Relaxed surfaces of CoVO4 (Cmcm)

Miller indices refer to the conventional cell with roughly a = 5.5 Å, b = 8.1 Å, c = 5.8 Å. A slab's termination, or an adsorbate's site, needn't be the most stable one. Unless it was free, the lattice is the bulk crystal's, which may come from another functional.

A (011) slab (8 Co, 32 O and 8 V atoms, net moment 8 μB), relaxed in r2SCAN+U:
48
Lattice="5.4507 0 0 0 9.9636 0 0 0 23.9303" pbc="T T F"
O 0.052 1.601 7.165
O 0.021 6.42 7.334
O 4.144 8.944 7.367
O 1.428 8.992 7.387
V 0.026 8.095 7.901
Co 2.712 9.706 8.413
Co 5.448 5.112 8.527
V 5.428 1.758 8.738
O 5.388 3.418 9.126
O 3.887 0.972 9.338
O 1.407 0.968 9.471
O 5.448 8.06 9.58
O 2.677 3.307 9.715
O 4.178 5.744 9.746
O 2.738 8.258 9.731
O 1.266 5.739 9.762
V 2.72 4.844 10.302
Co 2.691 1.661 10.682
Co 5.445 6.689 10.854
V 2.728 8.406 11.36
O 2.724 0.063 11.678
O 3.971 2.365 11.944
O 2.725 4.752 11.94
O 1.467 2.37 11.975
O 5.444 5.199 12.011
O 1.251 7.581 11.979
O 4.197 7.584 11.999
O 5.446 9.885 12.268
V 5.439 1.543 12.588
Co 2.723 3.262 13.098
Co 0.019 8.29 13.267
V 5.449 5.107 13.65
O 5.427 1.692 14.218
O 1.455 4.212 14.201
O 3.997 4.21 14.207
O 0.019 6.643 14.238
O 2.712 1.893 14.371
O 1.291 8.983 14.491
O 4.265 8.982 14.599
O 2.749 6.539 14.807
V 2.732 8.195 15.21
Co 2.721 4.844 15.422
Co 5.444 0.246 15.54
V 2.684 1.863 16.051
O 1.288 0.964 16.561
O 4.024 1.016 16.583
O 2.692 3.535 16.622
O 2.674 8.343 16.785

A (011) slab (8 Co, 32 O and 8 V atoms, net moment 4 μB), relaxed in r2SCAN+U:
48
Lattice="5.4507 0 0 0 9.9636 0 0 0 23.9303" pbc="T T F"
O 5.441 1.535 7.083
O 0.004 6.493 7.351
O 1.389 9.034 7.419
O 4.052 9.025 7.411
V 5.447 8.173 7.933
Co 2.721 9.804 8.41
Co 5.439 5.151 8.5
V 5.442 1.742 8.645
O 5.443 3.42 8.944
O 1.48 0.962 9.353
O 3.953 0.962 9.355
O 5.44 8.07 9.592
O 2.712 3.311 9.703
O 1.274 5.771 9.764
O 4.144 5.765 9.777
O 2.712 8.287 9.764
V 2.711 4.853 10.305
Co 2.718 1.667 10.668
Co 5.439 6.689 10.87
V 2.716 8.423 11.376
O 2.72 0.089 11.683
O 1.468 2.367 11.936
O 3.969 2.371 11.943
O 2.708 4.759 11.946
O 5.434 5.192 12.002
O 1.241 7.581 12.012
O 4.192 7.586 12.008
O 5.447 9.863 12.269
V 5.445 1.53 12.574
Co 2.715 3.263 13.081
Co 5.448 8.284 13.283
V 5.435 5.097 13.645
O 5.449 1.666 14.186
O 1.416 4.185 14.169
O 3.997 4.183 14.187
O 0 6.64 14.245
O 2.721 1.881 14.356
O 1.24 8.989 14.597
O 4.22 8.992 14.596
O 2.747 6.534 15.012
V 2.729 8.212 15.308
Co 0.003 0.147 15.539
Co 2.709 4.802 15.452
V 2.728 1.78 16.015
O 1.333 0.925 16.534
O 4.121 0.923 16.531
O 2.73 3.459 16.599
O 2.725 8.42 16.869

A (011) slab with H added as an adsorbate (8 Co, 1 H, 32 O and 8 V atoms, net moment 9 μB), relaxed in r2SCAN+U with the first 16 atoms held:
49
Lattice="5.4507 0 0 0 9.9636 0 0 0 23.9303" pbc="T T F"
O 5.441 1.402 5.77
O 0 6.469 6.011
O 1.389 8.994 6.147
O 4.043 8.985 6.148
V 5.444 8.138 6.645
Co 2.718 9.779 7.138
Co 5.443 5.17 7.2
V 5.444 1.698 7.313
O 5.448 3.411 7.47
O 1.483 0.961 8.054
O 3.958 0.959 8.056
O 5.443 8.042 8.307
O 2.717 3.318 8.436
O 1.271 5.754 8.534
O 4.163 5.757 8.53
O 2.715 8.275 8.507
V 2.719 4.861 9.055
Co 2.72 1.673 9.395
Co 5.446 6.689 9.614
V 2.723 8.426 10.116
O 2.722 0.098 10.409
O 1.47 2.372 10.685
O 3.977 2.368 10.682
O 2.726 4.754 10.694
O 5.445 5.208 10.745
O 1.25 7.59 10.748
O 4.197 7.594 10.746
O 0.003 9.889 10.992
V 5.447 1.547 11.32
Co 2.724 3.287 11.836
Co 0.005 8.29 12.005
V 5.448 5.103 12.389
O 1.426 4.199 12.912
O 4.025 4.19 12.921
O 5.434 1.653 12.953
O 0.006 6.665 12.988
O 2.707 1.891 13.131
O 1.252 9.016 13.302
O 4.238 9.035 13.325
O 2.741 6.607 13.72
V 2.747 8.24 14.042
Co 0.046 0.119 14.224
Co 2.724 4.84 14.252
V 2.662 1.837 14.777
O 1.302 0.937 15.298
O 4.215 0.962 15.383
O 2.645 3.373 15.438
O 2.75 8.456 15.617
H 4.771 1.437 16.018

A (011) slab with H added as an adsorbate (8 Co, 1 H, 32 O and 8 V atoms, net moment 9 μB), relaxed in r2SCAN+U with the first 16 atoms held:
49
Lattice="5.4507 0 0 0 9.9636 0 0 0 23.9303" pbc="T T F"
O 5.441 1.402 5.77
O 0 6.469 6.011
O 1.389 8.994 6.147
O 4.043 8.985 6.148
V 5.444 8.138 6.645
Co 2.718 9.779 7.138
Co 5.443 5.17 7.2
V 5.444 1.698 7.313
O 5.448 3.411 7.47
O 1.483 0.961 8.054
O 3.958 0.959 8.056
O 5.443 8.042 8.307
O 2.717 3.318 8.436
O 1.271 5.754 8.534
O 4.163 5.757 8.53
O 2.715 8.275 8.507
V 2.719 4.861 9.057
Co 2.722 1.676 9.393
Co 5.445 6.682 9.615
V 2.719 8.427 10.114
O 2.719 0.097 10.407
O 1.473 2.378 10.669
O 3.98 2.379 10.674
O 2.725 4.769 10.696
O 1.246 7.586 10.749
O 4.19 7.585 10.748
O 5.446 5.201 10.753
O 5.444 9.872 10.992
V 0.001 1.541 11.298
Co 2.728 3.294 11.835
Co 5.445 8.277 11.998
V 0.002 5.096 12.4
O 0.017 1.666 12.921
O 1.442 4.216 12.926
O 4.017 4.211 12.932
O 0.004 6.665 12.991
O 2.736 1.868 13.055
O 1.269 8.988 13.289
O 4.194 8.989 13.329
O 2.74 6.657 13.737
V 2.715 8.26 14.006
Co 0.012 0.19 14.26
Co 2.726 4.871 14.263
V 2.744 1.813 14.714
O 1.387 0.841 15.287
O 4.139 0.918 15.274
O 2.71 3.399 15.33
O 2.645 8.364 15.747
H 2.407 9.272 16.03

A (011) slab with H added as an adsorbate (8 Co, 1 H, 32 O and 8 V atoms, net moment 13 μB), relaxed in r2SCAN+U with the first 16 atoms held:
49
Lattice="5.4507 0 0 0 9.9636 0 0 0 23.9303" pbc="T T F"
O 5.441 1.402 5.77
O 0 6.469 6.011
O 1.389 8.994 6.147
O 4.043 8.985 6.148
V 5.444 8.138 6.645
Co 2.718 9.779 7.138
Co 5.443 5.17 7.2
V 5.444 1.698 7.313
O 5.448 3.411 7.47
O 1.483 0.961 8.054
O 3.958 0.959 8.056
O 5.443 8.042 8.307
O 2.717 3.318 8.436
O 1.271 5.754 8.534
O 4.163 5.757 8.53
O 2.715 8.275 8.507
V 2.719 4.86 9.051
Co 2.722 1.672 9.396
Co 5.444 6.689 9.611
V 2.719 8.425 10.117
O 2.72 0.094 10.406
O 1.477 2.363 10.68
O 3.973 2.364 10.689
O 2.726 4.748 10.688
O 5.444 5.2 10.738
O 1.244 7.584 10.751
O 4.193 7.584 10.751
O 5.447 9.861 11.04
V 0.002 1.538 11.332
Co 2.727 3.258 11.832
Co 5.448 8.275 12.016
V 0.003 5.098 12.376
O 0.023 1.722 12.935
O 1.456 4.225 12.905
O 4.005 4.225 12.915
O 0.008 6.638 12.987
O 2.734 1.952 13.179
O 1.321 8.936 13.282
O 4.168 8.956 13.322
O 2.752 6.63 13.96
V 2.729 8.301 14.048
Co 2.726 4.828 14.216
Co 0.022 0.271 14.353
V 2.753 1.941 14.868
O 1.47 0.978 15.435
O 4.122 1.157 15.401
O 2.69 3.648 15.49
O 2.666 8.64 15.745
H 2.296 9.54 15.959

A (011) slab with H added as an adsorbate (8 Co, 1 H, 32 O and 8 V atoms, net moment 15 μB), relaxed in r2SCAN+U with the first 16 atoms held:
49
Lattice="5.4507 0 0 0 9.9636 0 0 0 23.9303" pbc="T T F"
O 5.441 1.402 5.77
O 0 6.469 6.011
O 1.389 8.994 6.147
O 4.043 8.985 6.148
V 5.444 8.138 6.645
Co 2.718 9.779 7.138
Co 5.443 5.17 7.2
V 5.444 1.698 7.313
O 5.448 3.411 7.47
O 1.483 0.961 8.054
O 3.958 0.959 8.056
O 5.443 8.042 8.307
O 2.717 3.318 8.436
O 1.271 5.754 8.534
O 4.163 5.757 8.53
O 2.715 8.275 8.507
V 2.719 4.862 9.051
Co 2.721 1.664 9.41
Co 5.445 6.704 9.621
V 2.719 8.416 10.113
O 2.718 0.107 10.441
O 1.478 2.391 10.715
O 3.972 2.393 10.723
O 2.725 4.741 10.701
O 1.283 7.568 10.727
O 4.156 7.566 10.727
O 5.445 5.258 10.797
O 5.44 0.016 10.998
V 0 1.595 11.379
Co 2.724 3.287 11.844
Co 5.44 8.305 12.095
V 0 5.118 12.433
O 1.47 4.237 12.94
O 3.983 4.237 12.946
O 0.017 1.677 13.035
O 2.732 1.966 13.242
O 0.002 6.584 13.166
O 1.305 9.081 13.645
O 4.152 9.091 13.703
O 2.737 6.722 14.149
Co 2.722 4.899 14.216
V 2.708 8.391 14.368
Co 0.005 0.344 14.467
V 2.74 1.97 14.893
O 1.388 1.064 15.494
O 4.135 1.153 15.473
O 2.709 3.652 15.472
O 2.633 8.63 16.093
H 2.332 9.529 16.335

A (011) slab with H added as an adsorbate (8 Co, 1 H, 32 O and 8 V atoms, net moment 13 μB), relaxed in r2SCAN+U with the first 16 atoms held:
49
Lattice="5.4507 0 0 0 9.9636 0 0 0 23.9303" pbc="T T F"
O 5.441 1.402 5.77
O 0 6.469 6.011
O 1.389 8.994 6.147
O 4.043 8.985 6.148
V 5.444 8.138 6.645
Co 2.718 9.779 7.138
Co 5.443 5.17 7.2
V 5.444 1.698 7.313
O 5.448 3.411 7.47
O 1.483 0.961 8.054
O 3.958 0.959 8.056
O 5.443 8.042 8.307
O 2.717 3.318 8.436
O 1.271 5.754 8.534
O 4.163 5.757 8.53
O 2.715 8.275 8.507
V 2.719 4.86 9.051
Co 2.722 1.672 9.396
Co 5.445 6.689 9.61
V 2.72 8.425 10.117
O 2.72 0.094 10.405
O 1.475 2.363 10.679
O 3.973 2.363 10.692
O 2.727 4.748 10.688
O 5.443 5.198 10.736
O 1.244 7.583 10.749
O 4.194 7.584 10.751
O 5.448 9.862 11.04
V 0.002 1.538 11.333
Co 2.726 3.259 11.832
Co 0 8.273 12.015
V 0.002 5.098 12.375
O 0.026 1.721 12.936
O 1.456 4.225 12.901
O 4.005 4.225 12.918
O 0.011 6.638 12.985
O 2.73 1.956 13.186
O 1.326 8.928 13.28
O 4.176 8.955 13.324
O 2.758 6.619 13.984
V 2.734 8.293 14.046
Co 2.721 4.822 14.219
Co 0.026 0.266 14.35
V 2.753 1.939 14.872
O 1.486 0.94 15.446
O 4.14 1.19 15.392
O 2.663 3.637 15.493
O 2.668 8.672 15.725
H 2.243 9.578 15.883

A (011) slab with H added as an adsorbate (8 Co, 1 H, 32 O and 8 V atoms, net moment 11 μB), relaxed in r2SCAN+U with the first 16 atoms held:
49
Lattice="5.4507 0 0 0 9.9636 0 0 0 23.9303" pbc="T T F"
O 5.441 1.402 5.77
O 0 6.469 6.011
O 1.389 8.994 6.147
O 4.043 8.985 6.148
V 5.444 8.138 6.645
Co 2.718 9.779 7.138
Co 5.443 5.17 7.2
V 5.444 1.698 7.313
O 5.448 3.411 7.47
O 1.483 0.961 8.054
O 3.958 0.959 8.056
O 5.443 8.042 8.307
O 2.717 3.318 8.436
O 1.271 5.754 8.534
O 4.163 5.757 8.53
O 2.715 8.275 8.507
V 2.718 4.861 9.052
Co 2.72 1.668 9.395
Co 5.443 6.691 9.614
V 2.72 8.421 10.118
O 2.72 0.094 10.41
O 1.468 2.359 10.686
O 3.975 2.358 10.688
O 2.724 4.748 10.69
O 5.444 5.204 10.728
O 1.247 7.59 10.753
O 4.194 7.593 10.756
O 0 9.883 11.02
V 5.446 1.544 11.334
Co 2.723 3.272 11.828
Co 0.001 8.283 12.028
V 5.449 5.098 12.37
O 1.421 4.189 12.885
O 4.029 4.184 12.891
O 5.43 1.669 12.966
O 0.001 6.651 12.99
O 2.707 1.919 13.173
O 1.244 9.012 13.339
O 4.233 9.04 13.35
O 2.742 6.65 13.957
V 2.749 8.299 14.128
Co 0.049 0.137 14.241
Co 2.726 4.823 14.212
V 2.665 1.862 14.824
O 1.286 0.981 15.323
O 4.24 1.004 15.402
O 2.655 3.388 15.491
O 2.761 8.621 15.682
H 4.795 1.467 16.046
